Relaxed structures from a DFT study of Mo(CO)3 adsorbed on Mo/N-terminated β-Mo2N(001)

They can include metastable forms and reference structures, such as a clean host or a free molecule. Learned potentials proposed many of the starting structures, and made any amorphous part.

A slab (C3Mo73N36O3), relaxed in rev-vdW-DF2 with the first 72 atoms held:
115
Lattice="12.0037 0 0 -3.0009 9.0027 0 0 0 27.5" pbc="T T F"
Mo 1.511 1.5 6
Mo 7.512 1.5 6
Mo -1.49 4.501 6
Mo 4.511 4.501 6
Mo 1.51 7.502 6
Mo 7.512 7.502 6
N 0.01 0 6.094
N 6.012 0 6.094
N 3.011 3.001 6.094
N 9.013 3.001 6.094
N 0.01 6.002 6.094
N 6.012 6.002 6.094
Mo 4.511 1.5 6.189
Mo 10.513 1.5 6.189
Mo 1.511 4.501 6.189
Mo 7.512 4.501 6.189
Mo -1.49 7.502 6.189
Mo 4.511 7.502 6.189
Mo 3.011 0 7.997
Mo 9.013 0 7.997
Mo 0.01 3.001 7.997
Mo 6.012 3.001 7.997
Mo 3.011 6.002 7.997
Mo 9.013 6.002 7.997
N 1.511 1.5 8.091
N 7.512 1.5 8.091
N -1.49 4.501 8.091
N 4.511 4.501 8.091
N 1.51 7.502 8.091
N 7.512 7.502 8.091
Mo 0.01 0 8.185
Mo 6.012 0 8.185
Mo 3.011 3.001 8.185
Mo 9.013 3.001 8.185
Mo 0.01 6.002 8.185
Mo 6.012 6.002 8.185
Mo 4.511 1.5 9.993
Mo 10.513 1.5 9.993
Mo 1.511 4.501 9.993
Mo 7.512 4.501 9.993
Mo -1.49 7.502 9.993
Mo 4.511 7.502 9.993
N 3.011 0 10.088
N 9.013 0 10.088
N 0.01 3.001 10.088
N 6.012 3.001 10.088
N 3.011 6.002 10.088
N 9.013 6.002 10.088
Mo 1.511 1.5 10.182
Mo 7.512 1.5 10.182
Mo -1.49 4.501 10.182
Mo 4.511 4.501 10.182
Mo 1.51 7.502 10.182
Mo 7.512 7.502 10.182
Mo 0.01 0 11.99
Mo 6.012 0 11.99
Mo 3.011 3.001 11.99
Mo 9.013 3.001 11.99
Mo 0.01 6.002 11.99
Mo 6.012 6.002 11.99
N 4.511 1.5 12.084
N 10.513 1.5 12.084
N 1.511 4.501 12.084
N 7.512 4.501 12.084
N -1.49 7.502 12.084
N 4.511 7.502 12.084
Mo 3.011 0 12.178
Mo 9.013 0 12.178
Mo 0.01 3.001 12.178
Mo 6.012 3.001 12.178
Mo 3.011 6.002 12.178
Mo 9.013 6.002 12.178
Mo 1.539 1.509 13.878
N 0.03 0.018 14.045
N 6.022 6.03 14.044
N 3.032 3.003 14.085
N 8.994 3.024 14.058
Mo 4.518 4.521 14.105
N 0.03 5.981 14.061
N 3.014 8.997 14.056
Mo 7.51 1.525 14.179
Mo 10.484 1.472 14.203
Mo 4.587 1.596 14.248
Mo 1.604 4.564 14.235
Mo 10.453 4.551 14.156
Mo 1.559 7.436 14.163
Mo -1.525 7.453 14.201
Mo 7.515 7.506 14.164
Mo 7.503 4.482 14.259
Mo 4.46 7.469 14.268
N 1.567 1.566 15.932
Mo 5.968 0.012 16.042
Mo -0.027 2.92 15.955
Mo 5.999 3.013 16.003
Mo 3.002 5.985 16.008
Mo 6.039 6.012 16.034
Mo -0.07 8.978 15.996
Mo 9.072 0.101 16.05
Mo 9.126 2.879 16.09
Mo -0.06 6.109 16.09
Mo 9.106 6.052 16.069
Mo 8.95 8.904 16.09
N 7.448 1.518 16.32
Mo 3.082 3.004 16.308
N -1.482 4.489 16.275
N 4.548 4.55 16.268
N 1.545 7.487 16.334
N 7.453 7.465 16.344
C 11.265 1.496 17.392
C -1.465 8.201 17.398
O 9.929 1.524 17.641
O -1.426 6.864 17.646
Mo 1.312 1.27 17.927
C 2.989 2.621 18.239
O 2.756 2.151 19.365

A slab (C3Mo73N36O3), relaxed in rev-vdW-DF2 with the first 72 atoms held:
115
Lattice="12.0037 0 0 -3.0009 9.0027 0 0 0 27.5" pbc="T T F"
Mo 1.511 1.5 6
Mo 7.512 1.5 6
Mo -1.49 4.501 6
Mo 4.511 4.501 6
Mo 1.51 7.502 6
Mo 7.512 7.502 6
N 0.01 0 6.094
N 6.012 0 6.094
N 3.011 3.001 6.094
N 9.013 3.001 6.094
N 0.01 6.002 6.094
N 6.012 6.002 6.094
Mo 4.511 1.5 6.189
Mo 10.513 1.5 6.189
Mo 1.511 4.501 6.189
Mo 7.512 4.501 6.189
Mo -1.49 7.502 6.189
Mo 4.511 7.502 6.189
Mo 3.011 0 7.997
Mo 9.013 0 7.997
Mo 0.01 3.001 7.997
Mo 6.012 3.001 7.997
Mo 3.011 6.002 7.997
Mo 9.013 6.002 7.997
N 1.511 1.5 8.091
N 7.512 1.5 8.091
N -1.49 4.501 8.091
N 4.511 4.501 8.091
N 1.51 7.502 8.091
N 7.512 7.502 8.091
Mo 0.01 0 8.185
Mo 6.012 0 8.185
Mo 3.011 3.001 8.185
Mo 9.013 3.001 8.185
Mo 0.01 6.002 8.185
Mo 6.012 6.002 8.185
Mo 4.511 1.5 9.993
Mo 10.513 1.5 9.993
Mo 1.511 4.501 9.993
Mo 7.512 4.501 9.993
Mo -1.49 7.502 9.993
Mo 4.511 7.502 9.993
N 3.011 0 10.088
N 9.013 0 10.088
N 0.01 3.001 10.088
N 6.012 3.001 10.088
N 3.011 6.002 10.088
N 9.013 6.002 10.088
Mo 1.511 1.5 10.182
Mo 7.512 1.5 10.182
Mo -1.49 4.501 10.182
Mo 4.511 4.501 10.182
Mo 1.51 7.502 10.182
Mo 7.512 7.502 10.182
Mo 0.01 0 11.99
Mo 6.012 0 11.99
Mo 3.011 3.001 11.99
Mo 9.013 3.001 11.99
Mo 0.01 6.002 11.99
Mo 6.012 6.002 11.99
N 4.511 1.5 12.084
N 10.513 1.5 12.084
N 1.511 4.501 12.084
N 7.512 4.501 12.084
N -1.49 7.502 12.084
N 4.511 7.502 12.084
Mo 3.011 0 12.178
Mo 9.013 0 12.178
Mo 0.01 3.001 12.178
Mo 6.012 3.001 12.178
Mo 3.011 6.002 12.178
Mo 9.013 6.002 12.178
Mo 4.446 4.554 13.983
N 6.021 5.991 14.024
N 2.987 3.017 14.071
N 9.015 2.987 14.054
Mo 10.488 4.496 14.129
N -0.003 6.025 14.053
N -2.98 8.994 14.065
N 3.023 8.991 14.055
Mo 4.463 1.421 14.173
Mo 1.546 1.492 14.19
Mo 7.541 1.48 14.162
Mo 1.507 4.513 14.249
Mo 7.582 4.572 14.229
Mo 7.552 7.441 14.184
Mo 1.515 7.531 14.197
Mo 10.522 1.495 14.261
Mo -1.515 7.474 14.261
Mo 4.533 7.479 14.271
Mo 5.934 3.031 15.922
Mo 0.034 2.994 15.977
Mo 0.053 6.008 16.043
Mo 3.015 5.997 15.965
Mo 6.06 8.966 15.989
Mo -0.008 0.022 16.053
Mo 3.094 0.071 16.08
Mo 5.886 0.089 16.115
Mo 3.082 2.834 16.096
Mo 8.931 3.063 16.145
N 4.471 4.54 16.088
Mo 9.018 5.928 16.074
Mo 6.014 6.051 16.078
N -1.388 4.477 16.238
N 7.632 1.366 16.317
N 7.574 7.472 16.344
N 1.474 1.465 16.36
N 1.507 7.474 16.369
C 4.64 1.547 17.075
C 8.397 4.258 17.879
Mo 6.983 2.755 18.053
O 5.295 1.211 18.198
O 8.826 5.383 18.198
O 5.883 5.623 18.291
C 6.209 4.459 18.431

A slab (C3Mo73N36O3), relaxed in rev-vdW-DF2 with the first 72 atoms held:
115
Lattice="12.0037 0 0 -3.0009 9.0027 0 0 0 27.5" pbc="T T F"
Mo 1.511 1.5 6
Mo 7.512 1.5 6
Mo -1.49 4.501 6
Mo 4.511 4.501 6
Mo 1.51 7.502 6
Mo 7.512 7.502 6
N 0.01 0 6.094
N 6.012 0 6.094
N 3.011 3.001 6.094
N 9.013 3.001 6.094
N 0.01 6.002 6.094
N 6.012 6.002 6.094
Mo 4.511 1.5 6.189
Mo 10.513 1.5 6.189
Mo 1.511 4.501 6.189
Mo 7.512 4.501 6.189
Mo -1.49 7.502 6.189
Mo 4.511 7.502 6.189
Mo 3.011 0 7.997
Mo 9.013 0 7.997
Mo 0.01 3.001 7.997
Mo 6.012 3.001 7.997
Mo 3.011 6.002 7.997
Mo 9.013 6.002 7.997
N 1.511 1.5 8.091
N 7.512 1.5 8.091
N -1.49 4.501 8.091
N 4.511 4.501 8.091
N 1.51 7.502 8.091
N 7.512 7.502 8.091
Mo 0.01 0 8.185
Mo 6.012 0 8.185
Mo 3.011 3.001 8.185
Mo 9.013 3.001 8.185
Mo 0.01 6.002 8.185
Mo 6.012 6.002 8.185
Mo 4.511 1.5 9.993
Mo 10.513 1.5 9.993
Mo 1.511 4.501 9.993
Mo 7.512 4.501 9.993
Mo -1.49 7.502 9.993
Mo 4.511 7.502 9.993
N 3.011 0 10.088
N 9.013 0 10.088
N 0.01 3.001 10.088
N 6.012 3.001 10.088
N 3.011 6.002 10.088
N 9.013 6.002 10.088
Mo 1.511 1.5 10.182
Mo 7.512 1.5 10.182
Mo -1.49 4.501 10.182
Mo 4.511 4.501 10.182
Mo 1.51 7.502 10.182
Mo 7.512 7.502 10.182
Mo 0.01 0 11.99
Mo 6.012 0 11.99
Mo 3.011 3.001 11.99
Mo 9.013 3.001 11.99
Mo 0.01 6.002 11.99
Mo 6.012 6.002 11.99
N 4.511 1.5 12.084
N 10.513 1.5 12.084
N 1.511 4.501 12.084
N 7.512 4.501 12.084
N -1.49 7.502 12.084
N 4.511 7.502 12.084
Mo 3.011 0 12.179
Mo 9.013 0 12.179
Mo 0.01 3.001 12.179
Mo 6.012 3.001 12.179
Mo 3.011 6.002 12.179
Mo 9.013 6.002 12.179
Mo 7.522 1.488 13.945
N 6.008 0.004 14.05
N 2.992 3.024 14.053
N 9.017 3.023 14.061
Mo 4.45 4.547 14.144
N 0 5.995 14.067
N 6.019 6.008 14.058
Mo 1.505 7.486 14.143
N -2.982 9.001 14.09
Mo 1.502 1.511 14.184
Mo 4.478 1.478 14.215
Mo 10.594 1.615 14.171
Mo -1.495 4.493 14.205
Mo 7.574 4.598 14.208
Mo 4.421 7.437 14.194
Mo 7.586 7.449 14.167
Mo 1.53 4.506 14.268
Mo -1.525 7.492 14.268
Mo 9.001 0.014 15.995
Mo 3.089 0.081 16.034
N 7.664 1.685 16.004
Mo 5.985 2.91 15.982
Mo 0.042 6.024 16.05
Mo 9.009 6.001 16.015
Mo 3.097 6.052 16.042
Mo 11.799 0.144 16.121
Mo -0.054 2.923 16.077
Mo 3.152 2.876 16.091
Mo 9.208 3.05 16.106
Mo 5.93 6.104 16.075
Mo 2.961 8.917 16.11
N 1.501 1.496 16.291
N 4.521 4.492 16.267
N 7.544 7.439 16.319
N 1.498 7.49 16.331
N -1.391 4.613 16.413
C 10.281 1.459 17.099
C 4.556 8.171 17.387
C 5.299 1.512 17.501
O 3.967 1.534 17.684
O 4.581 6.854 17.665
Mo 7.335 1.19 17.92
O 9.486 1.842 18.131

A slab (C3Mo73N36O3), relaxed in rev-vdW-DF2 with the first 72 atoms held:
115
Lattice="12.0037 0 0 -3.0009 9.0027 0 0 0 27.5" pbc="T T F"
Mo 1.511 1.5 6
Mo 7.512 1.5 6
Mo -1.49 4.501 6
Mo 4.511 4.501 6
Mo 1.51 7.502 6
Mo 7.512 7.502 6
N 0.01 0 6.094
N 6.012 0 6.094
N 3.011 3.001 6.094
N 9.013 3.001 6.094
N 0.01 6.002 6.094
N 6.012 6.002 6.094
Mo 4.511 1.5 6.189
Mo 10.513 1.5 6.189
Mo 1.511 4.501 6.189
Mo 7.512 4.501 6.189
Mo -1.49 7.502 6.189
Mo 4.511 7.502 6.189
Mo 3.011 0 7.997
Mo 9.013 0 7.997
Mo 0.01 3.001 7.997
Mo 6.012 3.001 7.997
Mo 3.011 6.002 7.997
Mo 9.013 6.002 7.997
N 1.511 1.5 8.091
N 7.512 1.5 8.091
N -1.49 4.501 8.091
N 4.511 4.501 8.091
N 1.51 7.502 8.091
N 7.512 7.502 8.091
Mo 0.01 0 8.185
Mo 6.012 0 8.185
Mo 3.011 3.001 8.185
Mo 9.013 3.001 8.185
Mo 0.01 6.002 8.185
Mo 6.012 6.002 8.185
Mo 4.511 1.5 9.993
Mo 10.513 1.5 9.993
Mo 1.511 4.501 9.993
Mo 7.512 4.501 9.993
Mo -1.49 7.502 9.993
Mo 4.511 7.502 9.993
N 3.011 0 10.088
N 9.013 0 10.088
N 0.01 3.001 10.088
N 6.012 3.001 10.088
N 3.011 6.002 10.088
N 9.013 6.002 10.088
Mo 1.511 1.5 10.182
Mo 7.512 1.5 10.182
Mo -1.49 4.501 10.182
Mo 4.511 4.501 10.182
Mo 1.51 7.502 10.182
Mo 7.512 7.502 10.182
Mo 0.01 0 11.99
Mo 6.012 0 11.99
Mo 3.011 3.001 11.99
Mo 9.013 3.001 11.99
Mo 0.01 6.002 11.99
Mo 6.012 6.002 11.99
N 4.511 1.5 12.084
N 10.513 1.5 12.084
N 1.511 4.501 12.084
N 7.512 4.501 12.084
N -1.49 7.502 12.084
N 4.511 7.502 12.084
Mo 3.011 0 12.178
Mo 9.013 0 12.178
Mo 0.01 3.001 12.178
Mo 6.012 3.001 12.178
Mo 3.011 6.002 12.178
Mo 9.013 6.002 12.178
N 0.023 5.995 14.033
N 5.992 6.024 14.041
N -2.984 8.981 14.045
N 5.99 0.022 14.06
N 3.02 3.003 14.06
N 9.017 2.995 14.077
Mo -1.425 4.426 14.052
Mo 1.507 1.467 14.154
Mo 10.515 1.505 14.224
Mo 7.475 1.558 14.175
Mo 4.535 4.516 14.195
Mo 7.435 4.47 14.177
Mo -1.424 7.549 14.226
Mo 1.471 7.545 14.168
Mo 7.517 7.504 14.164
Mo 4.474 1.479 14.264
Mo 1.501 4.465 14.265
Mo 4.504 7.53 14.261
Mo 8.93 0.054 15.972
Mo -0.004 2.969 15.982
Mo 9.083 5.912 16.005
Mo 0.09 5.957 16.021
Mo 3.022 6.032 15.986
Mo 3.031 8.979 16.05
Mo 3.021 3.018 16.053
Mo 6.064 3.104 16.083
Mo 8.85 3.1 16.102
Mo 6.101 5.893 16.119
Mo -2.938 8.926 16.136
Mo -0.066 8.954 16.072
N -1.426 4.457 16.214
N 7.433 1.522 16.348
N 1.521 1.557 16.283
N 1.515 7.504 16.326
N 7.353 7.681 16.3
N 4.455 4.527 16.361
C 7.54 4.653 17.079
C -1.776 8.184 17.88
Mo 8.583 6.99 18.039
O 7.073 5.324 18.167
O -0.621 8.544 18.171
C -2.036 6.125 19.189
O -1.119 5.622 19.691

A slab (C3Mo73N36O3), relaxed in rev-vdW-DF2 with the first 72 atoms held:
115
Lattice="12.0037 0 0 -3.0009 9.0027 0 0 0 27.5" pbc="T T F"
Mo 1.511 1.5 6
Mo 7.512 1.5 6
Mo -1.49 4.501 6
Mo 4.511 4.501 6
Mo 1.51 7.502 6
Mo 7.512 7.502 6
N 0.01 0 6.094
N 6.012 0 6.094
N 3.011 3.001 6.094
N 9.013 3.001 6.094
N 0.01 6.002 6.094
N 6.012 6.002 6.094
Mo 4.511 1.5 6.189
Mo 10.513 1.5 6.189
Mo 1.511 4.501 6.189
Mo 7.512 4.501 6.189
Mo -1.49 7.502 6.189
Mo 4.511 7.502 6.189
Mo 3.011 0 7.997
Mo 9.013 0 7.997
Mo 0.01 3.001 7.997
Mo 6.012 3.001 7.997
Mo 3.011 6.002 7.997
Mo 9.013 6.002 7.997
N 1.511 1.5 8.091
N 7.512 1.5 8.091
N -1.49 4.501 8.091
N 4.511 4.501 8.091
N 1.51 7.502 8.091
N 7.512 7.502 8.091
Mo 0.01 0 8.185
Mo 6.012 0 8.185
Mo 3.011 3.001 8.185
Mo 9.013 3.001 8.185
Mo 0.01 6.002 8.185
Mo 6.012 6.002 8.185
Mo 4.511 1.5 9.993
Mo 10.513 1.5 9.993
Mo 1.511 4.501 9.993
Mo 7.512 4.501 9.993
Mo -1.49 7.502 9.993
Mo 4.511 7.502 9.993
N 3.011 0 10.088
N 9.013 0 10.088
N 0.01 3.001 10.088
N 6.012 3.001 10.088
N 3.011 6.002 10.088
N 9.013 6.002 10.088
Mo 1.511 1.5 10.182
Mo 7.512 1.5 10.182
Mo -1.49 4.501 10.182
Mo 4.511 4.501 10.182
Mo 1.51 7.502 10.182
Mo 7.512 7.502 10.182
Mo 0.01 0 11.99
Mo 6.012 0 11.99
Mo 3.011 3.001 11.99
Mo 9.013 3.001 11.99
Mo 0.01 6.002 11.99
Mo 6.012 6.002 11.99
N 4.511 1.5 12.084
N 10.513 1.5 12.084
N 1.511 4.501 12.084
N 7.512 4.501 12.084
N -1.49 7.502 12.084
N 4.511 7.502 12.084
Mo 3.011 0 12.178
Mo 9.013 0 12.178
Mo 0.01 3.001 12.178
Mo 6.012 3.001 12.178
Mo 3.011 6.002 12.178
Mo 9.013 6.002 12.178
N 2.992 3.021 14.024
Mo 4.567 4.447 14.002
N 6.03 5.985 14.019
Mo 1.52 7.478 13.982
N 0.005 0.015 14.075
N 8.992 2.988 14.052
Mo 10.497 4.507 14.086
N -0.009 6.022 14.068
N 3.02 8.992 14.101
Mo 4.509 1.518 14.191
Mo 7.515 1.456 14.201
Mo 1.491 1.56 14.205
Mo 1.434 4.456 14.234
Mo 4.567 7.537 14.217
Mo 7.513 7.469 14.178
Mo 10.522 1.52 14.274
Mo 7.532 4.554 14.267
Mo -1.555 7.441 14.258
Mo 9.026 0.035 15.975
Mo 3.027 0.072 15.991
Mo 5.964 2.972 15.996
Mo 8.973 3.01 16.04
Mo -0.007 3.054 16
Mo 3.059 5.951 15.983
Mo 9.031 6.028 15.993
Mo 3.034 2.89 16.087
N 4.54 4.488 16.117
Mo 5.971 6.125 16.083
N 1.448 7.595 16.051
Mo -2.974 8.999 16.058
Mo 5.931 0.189 16.161
N 10.449 4.498 16.221
Mo 0.002 5.953 16.276
N 7.535 7.531 16.338
N 1.417 1.538 16.372
N 7.57 1.521 16.392
C 4.466 1.485 17.025
Mo 2.153 6.994 17.894
O 4.033 2.184 18.008
C 4.098 6.824 18.049
O 5.309 6.586 18.115
C 0.31 5.817 18.213
O 0.78 5.822 19.343
